Relaxed structures from a DFT study of an O vacancy in amorphous In-Ga-Zn oxide (In:Ga:Zn = 1:3:6)

They can include metastable forms and reference structures, such as a clean host or a free molecule. Learned potentials proposed many of the starting structures, and made any amorphous part.

A periodic cell (Ga21In7O83Zn42, charge +2), relaxed in r2SCAN:
153
Lattice="12.4301 0 0 0 12.4301 0 0 0 12.4301" pbc="T T T"
Zn 3.311 1.541 0.266
O 0.451 4.354 0.316
Zn 5.592 11.482 0.281
Ga 3.605 8.806 0.395
Zn 6.098 6.987 0.489
Ga 8.165 9.469 0.622
Zn 5.023 3.993 0.831
O 3.489 5.244 1.042
O 4.989 9.85 0.983
O 7.471 11.147 1.092
Ga 8.786 0.005 1.224
Zn 11.358 3.277 1.204
O 4.433 0.318 1.315
O 7.501 7.912 1.264
Ga 1.882 4.393 1.432
Zn 11.344 8.652 1.442
O 11.423 6.63 1.456
Zn 9.603 5.799 1.6
O 2.485 2.668 1.692
O 9.656 9.501 1.742
O 2.597 8.155 1.781
O 0.731 10.156 1.847
O 10.583 12.357 1.88
O 9.69 3.825 2.125
Zn 5.985 1.078 2.219
O 7.884 1.212 2.233
O 5.85 3.094 2.304
O 5.262 7.261 2.415
Zn 12.391 11.815 2.497
Zn 7.913 3.144 2.584
Zn 5.498 9.456 2.769
O 12.317 2.717 2.898
In 3.408 6.531 2.927
O 1.489 5.426 2.977
Zn 3.704 12.074 2.995
Zn 12.37 6.597 3.146
Ga 1.992 9.34 3.111
O 1.782 0.194 3.181
Ga 1.564 2.045 3.159
O 8.64 6.46 3.207
Ga 6.919 7.204 3.184
O 11.494 8.27 3.627
In 9.297 8.697 3.647
O 3.748 10.195 3.569
Zn 10.621 3.144 3.761
Zn 10.005 12.292 3.783
O 7.089 9 3.852
O 5.035 0.754 4.036
In 4.999 3.097 4.217
O 4.08 5.005 4.371
O 2.433 7.819 4.439
O 7.344 3.596 4.496
O 11.951 12.396 4.538
O 9.75 1.615 4.603
O 2.643 2.66 4.564
O 1.165 10.204 4.581
Zn 2.168 4.518 4.699
O 9.766 10.581 4.731
O 10.437 4.606 5.037
O 6.597 6.542 5.012
Ga 1.262 12.002 4.96
In 8.424 5.395 5.093
Zn 3.597 9.308 5.306
In 11.669 9.625 5.277
Zn 8.052 2.052 5.399
O 9.172 7.869 5.629
O 7.405 0.262 5.807
Ga 5.591 0.451 5.793
O 0.837 5.155 5.837
Zn 7.15 8.361 5.843
Zn 11.105 1.067 5.909
Zn 5.038 5.829 5.925
Zn 1.445 6.99 6.003
O 2.255 0.343 6.227
O 5.074 2.25 6.235
Zn 8.591 11.199 6.222
Ga 11.726 4.328 6.302
O 5.203 8.752 6.364
Zn 2.822 2.164 6.502
O 12.211 7.963 6.59
O 11.846 2.554 6.872
O 3.338 6.326 6.883
O 2.665 9.653 7.023
O 12.139 10.797 7.002
O 9.893 0.12 7.248
O 8.571 5.656 7.17
In 10.275 7.076 7.212
O 4.982 11.887 7.227
O 7.726 9.796 7.267
O 7.78 2.629 7.427
Zn 2.99 11.555 7.493
O 5.685 4.851 7.558
Zn 3.802 8.081 7.562
Zn 5.821 10.146 7.601
Ga 5.906 3.048 7.721
Zn 0.851 9.361 7.665
O 11.111 5.172 7.862
O 2.927 3.298 7.986
Ga 8.603 1.127 8.201
Zn 9.047 4.087 8.287
Ga 3.034 5.112 8.294
Ga 11.132 11.562 8.333
Zn 7.006 6 8.427
Ga 11.674 2.191 8.69
O 1.455 6.123 8.762
O 7.604 12.331 9.041
O 12.145 0.483 9.141
O 9.818 2.34 9.136
O 5.431 2.067 9.242
O 6.716 7.74 9.211
O 9.872 7.753 9.182
In 8.39 9.239 9.204
Zn 5.538 12.332 9.201
Ga 12.351 5.241 9.258
O 3.483 8.185 9.446
O 10.236 10.433 9.424
O 2.889 11.949 9.353
O 0.733 8.978 9.511
O 0.16 3.465 9.6
O 5.272 10.181 9.557
O 8.189 5.088 9.755
Zn 3.508 2.903 9.98
O 3.744 4.882 9.98
Ga 1.752 7.546 9.985
Zn 3.226 10.22 9.985
Ga 5.284 8.386 10.116
Zn 11.312 8.936 10.192
Zn 1.376 0.233 10.29
Zn 9.704 6.285 10.521
O 11.63 6.224 10.581
Zn 7.953 11.685 10.854
Ga 6.119 1.966 11.028
O 2.18 1.862 11.099
O 6.087 0.121 11.193
Zn 9.512 2.154 11.158
O 8.005 9.749 11.202
O 7.706 2.799 11.443
Zn 0.595 2.913 11.412
Ga 7.68 4.669 11.5
Zn 3.558 5.882 11.567
O 1.869 6.897 11.66
O 4.695 7.676 11.742
O 4.672 2.692 11.845
O 2.561 9.873 11.769
O 9.294 0.266 11.864
O 0.461 11.877 11.869
O 11.255 2.192 12.022
O 11.932 8.948 12.038
Zn 11.241 0.221 12.247
O 9.099 5.577 12.204
O 6.135 5.22 12.251
Zn 0.088 6.356 12.296
Ga 0.84 10.155 12.362

A periodic cell (Ga21In7O83Zn42, charge +2), relaxed in HSE06:
153
Lattice="12.4301 0 0 0 12.4301 0 0 0 12.4301" pbc="T T T"
Zn 3.313 1.546 0.268
O 0.466 4.348 0.322
Zn 5.596 11.49 0.288
Ga 3.61 8.813 0.396
Zn 6.087 6.983 0.499
Ga 8.162 9.463 0.622
Zn 5.034 3.989 0.832
O 3.495 5.239 1.045
O 4.992 9.85 0.981
O 7.484 11.148 1.072
Ga 8.788 0.007 1.22
Zn 11.372 3.272 1.213
O 4.439 0.317 1.319
O 7.48 7.922 1.27
Ga 1.894 4.389 1.435
Zn 11.33 8.646 1.427
O 11.425 6.632 1.45
Zn 9.601 5.796 1.598
O 2.479 2.664 1.697
O 9.641 9.474 1.75
O 2.617 8.159 1.786
O 0.745 10.154 1.849
O 10.579 12.333 1.882
O 9.695 3.826 2.123
Zn 5.979 1.089 2.24
O 7.88 1.211 2.218
O 5.84 3.097 2.326
O 5.263 7.256 2.437
Zn 12.399 11.802 2.512
Zn 7.918 3.133 2.595
Zn 5.491 9.438 2.765
O 12.324 2.723 2.909
In 3.409 6.533 2.924
O 1.5 5.434 2.965
Zn 3.703 12.077 2.999
Zn 12.367 6.598 3.135
Ga 2 9.341 3.112
O 1.783 0.198 3.195
Ga 1.565 2.043 3.165
O 8.637 6.464 3.213
Ga 6.924 7.208 3.195
O 11.487 8.267 3.634
O 3.745 10.194 3.572
In 9.301 8.694 3.656
Zn 10.618 3.15 3.761
Zn 10.017 12.289 3.788
O 7.097 8.999 3.854
O 5.029 0.757 4.047
In 4.993 3.102 4.224
O 4.084 5.005 4.369
O 2.43 7.818 4.432
O 7.358 3.599 4.5
O 11.958 12.413 4.538
O 9.752 1.614 4.6
O 2.638 2.667 4.565
O 1.148 10.206 4.57
Zn 2.167 4.525 4.685
O 9.779 10.573 4.737
O 10.426 4.603 5.043
O 6.604 6.542 5.017
Ga 1.255 11.995 4.966
In 8.422 5.396 5.092
Zn 3.596 9.298 5.306
In 11.668 9.611 5.276
Zn 8.057 2.049 5.403
O 9.183 7.876 5.635
O 7.402 0.257 5.795
Ga 5.596 0.455 5.794
O 0.824 5.16 5.812
Zn 7.153 8.363 5.842
Zn 11.101 1.077 5.908
Zn 5.039 5.823 5.928
Zn 1.438 6.987 6.002
O 2.248 0.338 6.226
O 5.089 2.256 6.227
Zn 8.591 11.197 6.222
Ga 11.721 4.339 6.298
O 5.199 8.75 6.37
Zn 2.81 2.161 6.498
O 12.203 7.965 6.587
O 11.837 2.568 6.871
O 3.336 6.321 6.893
O 2.661 9.648 7.019
O 12.126 10.792 6.992
O 9.892 0.128 7.248
O 8.578 5.658 7.162
In 10.269 7.081 7.211
O 4.992 11.89 7.226
O 7.729 9.797 7.28
O 7.78 2.62 7.431
Zn 2.998 11.555 7.489
O 5.698 4.848 7.558
Zn 3.793 8.08 7.564
Zn 5.821 10.14 7.602
Ga 5.908 3.048 7.718
Zn 0.843 9.366 7.661
O 11.117 5.191 7.85
O 2.927 3.301 7.979
Ga 8.612 1.13 8.208
Zn 9.031 4.086 8.282
Ga 3.027 5.109 8.299
Ga 11.13 11.566 8.321
Zn 7.013 6.002 8.43
Ga 11.669 2.195 8.683
O 1.452 6.117 8.766
O 7.619 12.339 9.05
O 12.136 0.489 9.128
O 9.819 2.342 9.134
O 5.439 2.073 9.24
O 6.715 7.746 9.213
O 9.868 7.757 9.171
In 8.395 9.235 9.204
Zn 5.566 12.334 9.197
Ga 12.344 5.244 9.25
O 2.853 11.923 9.345
O 3.485 8.175 9.449
O 10.236 10.43 9.4
O 0.733 8.964 9.502
O 0.144 3.47 9.595
O 5.264 10.173 9.556
O 8.192 5.088 9.754
Zn 3.509 2.905 9.979
O 3.731 4.882 9.982
Ga 1.752 7.541 9.982
Zn 3.224 10.213 9.991
Ga 5.282 8.383 10.113
Zn 11.317 8.955 10.188
Zn 1.367 0.236 10.29
Zn 9.7 6.288 10.518
O 11.621 6.21 10.577
Zn 7.96 11.681 10.866
Ga 6.123 1.966 11.024
O 2.178 1.865 11.096
O 6.092 0.125 11.189
Zn 9.513 2.151 11.158
O 8.029 9.743 11.197
O 7.705 2.807 11.43
Zn 0.59 2.918 11.404
Ga 7.681 4.672 11.497
Zn 3.553 5.888 11.569
O 1.861 6.891 11.651
O 4.696 7.683 11.741
O 4.682 2.685 11.848
O 2.558 9.867 11.774
O 9.298 0.273 11.867
O 0.461 11.878 11.876
O 11.256 2.195 12.03
O 11.925 8.976 12.036
O 9.082 5.593 12.204
Zn 11.244 0.229 12.263
O 6.144 5.218 12.259
Zn 0.084 6.332 12.287
Ga 0.843 10.162 12.369

A periodic cell (Ga21In7O83Zn42, charge +2), relaxed in r2SCAN:
153
Lattice="12.4301 0 0 0 12.4301 0 0 0 12.4301" pbc="T T T"
O 6.217 5.155 0.026
Ga 8.153 9.478 0.189
Zn 3.322 1.514 0.294
O 0.5 4.291 0.313
Ga 3.54 8.778 0.33
Zn 5.566 11.471 0.257
Zn 6.044 6.958 0.525
Zn 4.994 3.963 0.89
O 4.95 9.817 0.931
O 7.494 11.059 0.95
O 3.461 5.221 1.064
Zn 11.38 3.276 1.193
Ga 8.755 12.398 1.167
O 4.415 0.263 1.347
Zn 11.16 8.487 1.277
O 11.4 6.505 1.427
Ga 1.88 4.329 1.484
O 9.279 8.87 1.502
Zn 9.559 5.744 1.615
O 2.505 2.616 1.76
O 2.614 8.141 1.782
O 0.83 10.221 1.8
O 10.546 12.153 1.835
O 9.672 3.791 2.09
O 7.856 1.14 2.222
Zn 5.952 1.03 2.258
O 5.815 3.032 2.364
O 5.34 7.214 2.351
Zn 7.893 3.092 2.591
Zn 0.012 11.773 2.585
Zn 5.47 9.479 2.713
O 12.338 2.741 2.906
In 3.394 6.525 2.895
O 1.471 5.423 2.986
O 8.432 6.435 3.139
Zn 12.336 6.578 3.108
Ga 2.029 9.369 3.075
Zn 3.643 12.08 3.063
Ga 1.554 1.99 3.226
O 1.769 0.168 3.323
Ga 6.715 7.047 3.493
O 11.364 8.251 3.468
In 9.174 8.638 3.575
O 3.768 10.175 3.58
Zn 10.63 3.194 3.729
Zn 9.982 12.318 3.732
O 7.001 8.907 3.803
O 5.011 0.723 4.081
In 4.913 3.046 4.242
O 4.098 5.028 4.366
O 2.486 7.815 4.434
O 11.904 0.04 4.483
O 9.699 1.665 4.508
O 7.385 3.651 4.478
O 1.067 10.17 4.473
O 2.64 2.679 4.611
O 9.731 10.537 4.62
Zn 2.168 4.54 4.7
O 10.496 4.686 4.978
In 8.47 5.393 5.124
O 6.564 6.501 5.233
In 11.608 9.531 5.16
Ga 1.087 11.883 5.197
Zn 3.657 9.27 5.322
Zn 8.022 2.092 5.384
O 9.153 7.802 5.577
O 7.417 0.296 5.759
Ga 5.599 0.428 5.832
Zn 11.078 1.216 5.796
O 0.87 5.215 5.848
Zn 7.157 8.38 5.933
Zn 4.958 5.747 6.031
Zn 1.518 7.032 6.026
Zn 8.617 11.254 6.143
O 2.244 0.311 6.281
O 5.099 2.239 6.261
Ga 11.757 4.393 6.281
O 5.23 8.78 6.421
Zn 2.763 2.136 6.545
O 12.185 7.99 6.53
O 12.347 10.923 6.726
O 11.885 2.611 6.814
O 3.327 6.357 6.954
O 2.671 9.64 6.986
O 9.942 0.19 7.137
O 8.602 5.663 7.191
In 10.287 7.088 7.223
O 7.748 9.865 7.173
O 5.027 11.842 7.263
O 7.808 2.669 7.416
Zn 3.043 11.51 7.509
O 5.7 4.847 7.625
Zn 0.851 9.377 7.607
Ga 5.928 3.049 7.744
Zn 3.902 8.1 7.684
Zn 5.86 10.096 7.763
O 11.122 5.18 7.85
O 2.91 3.311 7.984
Ga 8.654 1.159 8.147
Ga 11.299 11.649 8.089
Zn 9.056 4.111 8.328
Ga 2.966 5.122 8.342
Zn 7.016 6.056 8.427
Ga 11.741 2.213 8.635
O 1.41 6.153 8.778
O 10.436 10.33 8.91
O 7.578 12.412 8.947
O 12.295 0.504 8.985
O 6.758 7.858 9.049
O 9.881 2.345 9.104
In 8.502 9.322 9.051
O 9.885 7.751 9.181
Zn 5.426 12.377 9.243
O 5.415 2.099 9.27
Ga 12.331 5.243 9.276
O 0.662 8.994 9.439
O 3.095 11.927 9.393
O 3.44 8.245 9.485
O 0.211 3.464 9.579
O 8.151 5.111 9.773
O 5.448 10.15 9.751
Zn 3.511 2.892 9.986
O 3.667 4.853 10.024
Ga 1.747 7.625 9.963
Zn 3.395 10.145 10.007
Zn 11.281 9.052 10.149
Zn 1.483 0.182 10.249
Zn 9.637 6.359 10.541
Ga 5.772 8.435 10.515
O 11.538 6.104 10.623
Zn 7.978 11.883 10.749
Ga 6.131 2.003 11.047
O 8.65 10.098 10.953
O 2.219 1.821 11.098
Zn 9.558 2.215 11.137
O 6.108 0.155 11.198
O 7.734 2.822 11.414
Zn 0.629 2.867 11.384
Ga 7.68 4.687 11.53
Zn 3.437 5.899 11.57
O 1.766 6.941 11.645
O 4.548 7.572 11.741
O 2.519 9.89 11.742
O 0.438 11.89 11.757
O 9.307 0.369 11.862
O 4.681 2.68 11.891
O 7.043 8.21 11.928
O 11.292 2.196 12.016
O 11.819 9.078 12.017
O 9.05 5.662 12.227
Zn 11.246 0.22 12.263
Zn 0.073 6.236 12.27
Ga 0.811 10.195 12.349

A periodic cell (Ga21In7O83Zn42, charge +2), relaxed in HSE06:
153
Lattice="12.4301 0 0 0 12.4301 0 0 0 12.4301" pbc="T T T"
O 6.226 5.151 0.032
Ga 8.154 9.489 0.195
Zn 3.328 1.527 0.302
O 0.515 4.28 0.318
Ga 3.556 8.787 0.335
Zn 5.573 11.484 0.269
Zn 6.035 6.952 0.529
Zn 5.013 3.961 0.907
O 4.957 9.824 0.94
O 7.503 11.077 0.936
O 3.467 5.219 1.07
Zn 11.393 3.261 1.196
Ga 8.758 12.414 1.157
Zn 11.144 8.49 1.263
O 4.423 0.268 1.354
O 11.399 6.518 1.413
Ga 1.891 4.329 1.485
O 9.278 8.903 1.514
Zn 9.56 5.742 1.602
O 2.509 2.62 1.784
O 2.641 8.143 1.788
O 0.844 10.21 1.804
O 10.541 12.154 1.833
O 9.687 3.797 2.074
O 7.848 1.161 2.189
Zn 5.947 1.051 2.283
O 5.788 3.043 2.42
O 5.346 7.204 2.368
Zn 7.906 3.094 2.612
Zn 0.021 11.755 2.592
Zn 5.461 9.463 2.723
O 12.332 2.739 2.912
In 3.398 6.522 2.891
O 1.472 5.431 2.973
O 8.441 6.457 3.135
Zn 12.318 6.573 3.096
Ga 2.037 9.36 3.08
Zn 3.635 12.07 3.055
Ga 1.533 1.979 3.224
O 1.765 0.165 3.322
Ga 6.725 7.046 3.502
O 11.354 8.247 3.476
In 9.177 8.636 3.577
O 3.764 10.17 3.588
Zn 10.612 3.204 3.727
Zn 10 12.31 3.731
O 7.009 8.903 3.807
O 4.985 0.718 4.092
In 4.802 3.006 4.235
O 4.082 5.015 4.363
O 2.487 7.809 4.428
O 11.911 0.04 4.487
O 9.709 1.657 4.505
O 7.492 3.682 4.47
O 1.054 10.164 4.468
O 2.598 2.675 4.623
O 9.74 10.526 4.626
Zn 2.148 4.55 4.678
O 10.525 4.708 4.967
In 8.5 5.419 5.12
O 6.571 6.5 5.235
In 11.604 9.516 5.155
Ga 1.072 11.863 5.207
Zn 3.655 9.259 5.329
Zn 8.031 2.101 5.385
O 9.164 7.793 5.576
O 7.415 0.297 5.733
Ga 5.605 0.441 5.833
Zn 11.073 1.213 5.799
O 0.88 5.207 5.861
Zn 7.154 8.383 5.929
Zn 4.965 5.725 6.024
Zn 1.522 7.022 6.028
Zn 8.611 11.257 6.139
O 5.127 2.254 6.239
O 2.212 0.303 6.293
Ga 11.762 4.396 6.279
O 5.229 8.786 6.435
O 12.178 7.987 6.521
Zn 2.682 2.134 6.563
O 12.325 10.91 6.722
O 11.884 2.614 6.811
O 3.336 6.351 6.959
O 2.665 9.64 6.984
O 9.938 0.193 7.142
O 8.616 5.665 7.185
In 10.29 7.084 7.221
O 7.758 9.863 7.179
O 5.032 11.852 7.257
O 7.806 2.66 7.421
Zn 3.051 11.511 7.505
O 5.711 4.845 7.626
Zn 0.843 9.372 7.601
Ga 5.928 3.05 7.737
Zn 3.897 8.095 7.688
O 11.129 5.189 7.838
Zn 5.871 10.107 7.762
O 2.907 3.315 7.979
Ga 11.293 11.649 8.087
Ga 8.655 1.159 8.153
Zn 9.04 4.106 8.32
Ga 2.961 5.123 8.343
Zn 7.026 6.056 8.428
Ga 11.735 2.209 8.627
O 1.406 6.145 8.777
O 10.427 10.352 8.93
O 7.575 12.425 8.95
O 12.293 0.504 8.971
In 8.516 9.315 9.046
O 9.883 2.341 9.098
O 6.785 7.857 9.072
O 9.898 7.758 9.164
Zn 5.416 12.384 9.247
O 5.414 2.111 9.268
Ga 12.328 5.236 9.265
O 0.658 8.983 9.43
O 3.093 11.911 9.39
O 3.42 8.238 9.481
O 0.202 3.459 9.568
O 5.445 10.136 9.748
O 8.156 5.107 9.771
Zn 3.515 2.901 9.989
O 3.654 4.856 10.022
Ga 1.738 7.618 9.959
Zn 3.396 10.13 10.014
Zn 11.289 9.073 10.148
Zn 1.49 0.183 10.254
Zn 9.639 6.355 10.527
Ga 5.805 8.446 10.531
O 11.53 6.073 10.616
Zn 7.971 11.878 10.748
O 8.617 10.084 10.942
Ga 6.134 2.006 11.041
O 2.223 1.826 11.101
Zn 9.559 2.207 11.133
O 6.102 0.162 11.192
O 7.734 2.829 11.399
Zn 0.625 2.871 11.374
Ga 7.682 4.69 11.525
Zn 3.44 5.915 11.567
O 1.757 6.929 11.633
O 4.556 7.587 11.735
O 2.523 9.886 11.753
O 0.445 11.886 11.764
O 9.309 0.365 11.852
O 4.697 2.68 11.905
O 11.294 2.191 12.015
O 7.037 8.222 11.961
O 11.819 9.098 12.017
O 9.031 5.683 12.219
Zn 11.249 0.219 12.262
Zn 0.069 6.214 12.257
Ga 0.819 10.195 12.356

A periodic cell (Ga21In7O83Zn42, charge +2), relaxed in r2SCAN:
153
Lattice="12.4301 0 0 0 12.4301 0 0 0 12.4301" pbc="T T T"
Ga 8.207 9.476 0.155
O 0.556 4.35 0.278
Ga 3.599 8.792 0.281
Zn 5.669 11.5 0.257
Zn 6.021 6.926 0.453
Zn 3.278 1.52 0.557
O 5.019 9.816 0.87
Zn 5.042 3.975 1.013
O 3.449 5.2 1.04
O 7.554 11.06 0.963
Zn 11.379 3.371 1.129
O 4.558 0.262 1.345
Ga 8.838 12.372 1.274
O 11.404 6.47 1.425
Zn 11.346 8.5 1.387
O 9.402 8.943 1.426
Zn 9.534 5.832 1.504
Ga 1.85 4.306 1.55
O 2.728 8.106 1.739
O 0.688 9.827 1.679
O 9.666 3.874 1.945
O 10.672 12.104 1.854
O 2.619 2.703 2.04
O 7.908 1.173 2.232
O 5.348 7.178 2.298
Zn 6.023 1.012 2.382
O 1.79 0.184 2.469
O 5.811 3.037 2.534
Zn 0.201 11.508 2.531
Zn 7.909 3.127 2.551
Zn 5.411 9.476 2.692
O 12.277 2.875 2.829
In 3.385 6.483 2.872
Zn 3.575 11.988 2.921
O 1.4 5.472 2.98
O 8.46 6.572 3.054
Ga 2.002 9.234 3.059
Ga 1.246 1.763 3.256
Zn 11.962 6.237 3.279
Ga 6.719 7.076 3.447
O 11.27 8.133 3.491
In 9.156 8.742 3.478
O 3.698 10.132 3.538
Zn 10.499 3.308 3.671
O 6.986 8.95 3.765
Zn 10.399 12.412 3.752
O 4.867 0.62 4.067
In 4.372 2.795 4.077
O 0.848 10.289 4.187
O 3.981 4.925 4.3
O 8.097 3.759 4.376
O 2.48 7.848 4.442
O 0.022 0.399 4.485
O 9.929 1.669 4.546
O 9.879 10.621 4.548
Zn 2.009 4.494 4.554
O 2.273 2.577 4.654
O 10.892 5.019 4.747
In 8.646 5.612 5.048
In 11.582 9.367 5.135
O 6.562 6.523 5.184
Zn 8.171 2.161 5.413
Zn 3.671 9.269 5.378
O 9.184 7.873 5.538
Ga 1.147 11.6 5.524
O 7.445 0.34 5.56
Ga 5.65 0.516 5.795
Zn 11.328 1.311 5.812
Zn 4.971 5.589 5.881
Zn 7.138 8.434 5.883
Zn 8.661 11.354 5.935
O 5.21 2.31 6.058
O 1.125 5.136 6.075
Zn 1.654 7 6.081
Ga 11.877 4.52 6.251
O 2.096 0.435 6.426
O 5.239 8.905 6.434
O 12.246 7.926 6.539
O 2.396 10.204 6.522
Zn 1.966 2.307 6.6
O 12.243 10.816 6.676
O 12.2 2.719 6.836
O 3.445 6.391 6.953
O 10.175 0.224 7.074
O 8.632 5.724 7.131
O 7.791 9.961 7.06
O 8.212 2.595 7.322
In 10.255 7.161 7.276
O 5.106 11.998 7.315
O 5.63 4.778 7.534
Zn 3.13 11.736 7.535
Zn 1.003 9.35 7.57
Ga 5.024 3.082 7.72
O 3.106 3.364 7.739
Zn 5.908 10.239 7.725
O 11.112 5.19 7.806
Zn 4.54 7.733 7.891
Ga 8.902 1.141 8.149
Ga 11.486 11.741 8.095
Zn 9.046 4.087 8.225
Ga 2.922 5.151 8.286
Zn 6.993 5.882 8.346
Ga 11.872 2.262 8.681
O 1.385 6.157 8.704
O 0.141 0.581 8.897
O 6.216 7.537 8.91
In 8.733 9.985 8.907
O 8.011 12.207 8.926
O 9.731 8.016 9.112
O 3.216 8.414 9.085
O 10.077 2.298 9.199
O 10.67 10.613 9.183
O 5.23 2.113 9.321
Ga 12.304 5.277 9.263
O 0.592 8.981 9.347
Zn 5.177 0.002 9.365
O 3.184 11.942 9.46
O 0.379 3.536 9.569
O 8.212 5.132 9.698
O 5.511 10.112 9.708
Ga 1.731 7.652 9.854
O 3.584 4.833 9.995
Zn 3.457 10.094 9.953
Zn 11.262 8.993 10.136
Zn 1.552 0.161 10.362
Zn 3.52 2.965 10.376
O 11.464 6.192 10.541
Zn 9.552 6.535 10.452
Ga 5.914 8.432 10.484
O 8.531 10.16 10.924
Zn 8.016 12.017 10.858
O 6.141 0.2 11.122
Ga 6.125 2.059 11.051
Zn 9.613 2.205 11.167
O 2.23 1.791 11.281
O 7.76 2.84 11.323
Zn 0.661 2.908 11.402
Ga 7.704 4.711 11.456
O 1.751 6.952 11.527
Zn 3.401 5.913 11.574
O 4.549 7.603 11.608
O 2.545 9.862 11.678
O 0.416 11.759 11.709
O 7.113 8.157 11.895
O 11.839 8.867 11.947
O 9.364 0.405 11.976
O 11.367 2.186 12.013
O 4.708 2.659 12.021
O 8.997 5.789 12.131
Zn 0.034 6.327 12.222
Ga 0.795 10.039 12.228
Zn 11.331 0.225 12.342
O 6.216 5.109 12.409

A periodic cell (Ga21In7O83Zn42, charge +2), relaxed in HSE06:
153
Lattice="12.4301 0 0 0 12.4301 0 0 0 12.4301" pbc="T T T"
O 0.535 4.365 0.249
Ga 8.193 9.481 0.163
Ga 3.601 8.809 0.29
Zn 5.664 11.507 0.265
Zn 3.313 1.518 0.491
Zn 6.012 6.926 0.457
O 5.018 9.822 0.884
O 7.548 11.076 0.943
Zn 5.047 3.984 1.002
O 3.474 5.242 1.021
Zn 11.393 3.367 1.138
O 4.55 0.27 1.346
Ga 8.82 12.393 1.255
O 11.4 6.484 1.418
Zn 11.318 8.514 1.392
O 9.373 8.944 1.44
Ga 1.864 4.386 1.471
Zn 9.536 5.827 1.5
O 2.732 8.121 1.745
O 0.714 9.899 1.725
O 2.578 2.744 1.886
O 10.614 12.113 1.857
O 9.688 3.878 1.971
O 7.884 1.196 2.196
O 5.359 7.181 2.312
Zn 6.005 1.046 2.376
O 5.793 3.059 2.542
O 1.817 0.203 2.585
Zn 7.933 3.125 2.577
Zn 5.408 9.47 2.704
Zn 0.227 11.535 2.67
O 12.292 2.845 2.839
O 1.419 5.482 2.946
In 3.4 6.503 2.867
Zn 3.607 12.009 2.964
Ga 1.378 1.88 3.115
O 8.454 6.562 3.063
Ga 2.022 9.24 3.072
Zn 11.963 6.245 3.263
Ga 6.725 7.077 3.46
O 11.256 8.135 3.487
In 9.151 8.724 3.487
O 3.711 10.14 3.557
Zn 10.53 3.291 3.677
O 6.992 8.943 3.775
Zn 10.347 12.374 3.763
O 4.902 0.648 4.087
In 4.479 2.84 4.155
O 0.874 10.205 4.25
O 4.013 4.948 4.295
O 8.037 3.767 4.4
O 2.517 7.832 4.438
O 12.304 0.195 4.518
O 9.918 1.673 4.544
Zn 2.047 4.512 4.517
O 2.357 2.599 4.585
O 9.847 10.569 4.564
O 10.889 5.005 4.742
In 8.643 5.602 5.05
In 11.565 9.346 5.138
O 6.572 6.533 5.194
Zn 8.185 2.162 5.431
Zn 3.659 9.282 5.399
O 9.195 7.845 5.543
O 7.461 0.324 5.566
Ga 1.103 11.551 5.558
Ga 5.677 0.508 5.808
Zn 11.321 1.279 5.797
Zn 4.975 5.625 5.895
Zn 7.134 8.434 5.892
O 1.13 5.12 6.028
Zn 8.652 11.325 5.956
O 5.254 2.305 6.085
Zn 1.657 6.985 6.06
Ga 11.884 4.516 6.234
O 2.052 0.433 6.387
Zn 1.976 2.308 6.536
O 12.239 7.902 6.52
O 5.235 8.91 6.45
O 2.387 10.202 6.557
O 12.216 10.76 6.721
O 12.195 2.709 6.803
O 3.445 6.396 6.96
O 10.176 0.208 7.086
O 8.64 5.71 7.127
O 7.797 9.939 7.092
O 8.204 2.571 7.339
In 10.254 7.146 7.273
O 5.098 11.998 7.311
O 5.633 4.784 7.537
Zn 3.116 11.767 7.512
Zn 0.978 9.323 7.572
Ga 5.028 3.096 7.729
O 3.113 3.37 7.692
Zn 5.911 10.242 7.739
O 11.128 5.194 7.782
Zn 4.531 7.746 7.911
Ga 11.475 11.728 8.111
Ga 8.909 1.124 8.155
Zn 9.018 4.073 8.224
Ga 2.92 5.146 8.269
Zn 6.993 5.894 8.35
Ga 11.871 2.256 8.648
O 1.385 6.138 8.696
O 0.133 0.579 8.879
O 6.209 7.539 8.928
In 8.759 9.976 8.917
O 8.026 12.188 8.923
O 9.747 8.017 9.097
O 3.204 8.4 9.106
O 10.085 2.288 9.185
Ga 12.301 5.271 9.247
O 10.669 10.63 9.232
O 5.223 2.118 9.316
O 0.586 8.955 9.35
O 3.16 11.931 9.443
Zn 5.136 12.425 9.377
O 0.353 3.529 9.555
O 8.209 5.134 9.695
O 5.486 10.108 9.716
Ga 1.719 7.632 9.851
O 3.585 4.832 9.971
Zn 3.429 10.086 9.961
Zn 11.279 9.003 10.162
Zn 1.534 0.167 10.354
Zn 3.532 2.968 10.362
Zn 9.555 6.523 10.439
O 11.465 6.198 10.514
Ga 5.915 8.442 10.494
O 8.495 10.134 10.917
Zn 8.002 11.996 10.853
Ga 6.137 2.059 11.03
O 6.129 0.206 11.111
O 2.229 1.804 11.246
Zn 9.623 2.187 11.151
O 7.764 2.845 11.296
Zn 0.644 2.904 11.389
Ga 7.707 4.71 11.45
Zn 3.421 5.94 11.535
O 1.747 6.932 11.515
O 4.547 7.623 11.616
O 2.538 9.873 11.7
O 0.416 11.782 11.727
O 7.098 8.165 11.91
O 9.349 0.404 11.955
O 11.364 2.182 12.03
O 4.729 2.67 12.003
O 11.86 8.898 11.982
O 9.003 5.775 12.125
Zn 0.014 6.339 12.202
Ga 0.802 10.081 12.282
Zn 11.319 0.222 12.387
O 6.228 5.114 12.405
